Relaxed surfaces of ScBiSe3 (Pnma)

Miller indices refer to the conventional cell with roughly a = 9.6 Å, b = 4.0 Å, c = 13.9 Å. A slab's termination, or an adsorbate's site, needn't be the most stable one. Unless it was free, the lattice is the bulk crystal's, which may come from another functional.

A (001) slab with CO added as an adsorbate (Bi8COSc8Se24), relaxed in r2SCAN+rVV10 with the first 20 atoms held:
42
Lattice="7.9551 0 0 0 9.7942 0 0 0 27.4932" pbc="T T F"
Se 2.983 6.804 6.139
Se 6.961 6.804 6.139
Bi 0.994 5.232 7.237
Bi 4.972 5.232 7.237
Se 0.994 0.008 7.432
Se 4.972 0.008 7.432
Sc 2.983 8.346 8.399
Sc 6.961 8.346 8.399
Se 2.983 3.271 8.794
Se 6.961 3.271 8.794
Se 0.994 6.636 9.52
Se 4.972 6.636 9.52
Sc 0.994 1.488 9.574
Sc 4.972 1.488 9.574
Se 2.983 0.045 10.628
Se 6.961 0.045 10.628
Bi 2.983 4.55 11.312
Bi 6.961 4.55 11.312
Se 0.994 2.797 12.015
Se 4.972 2.797 12.015
Se 0.994 7.696 12.977
Se 4.974 7.696 12.978
Bi 6.962 9.449 13.684
Bi 2.984 9.45 13.678
Se 2.984 4.94 14.369
Se 6.961 4.938 14.37
Sc 0.994 6.385 15.419
Sc 4.973 6.385 15.419
Se 0.996 1.738 15.482
Se 4.972 1.738 15.482
Se 2.984 8.17 16.192
Se 6.962 8.165 16.204
Sc 2.984 3.446 16.595
Sc 6.961 3.441 16.596
Se 0.994 4.907 17.563
Se 4.973 4.908 17.564
Bi 1.002 0.328 17.765
Bi 4.966 0.328 17.765
Se 2.984 1.909 18.86
Se 6.962 1.899 18.859
O 2.963 7.671 19.65
C 2.969 6.616 20.055
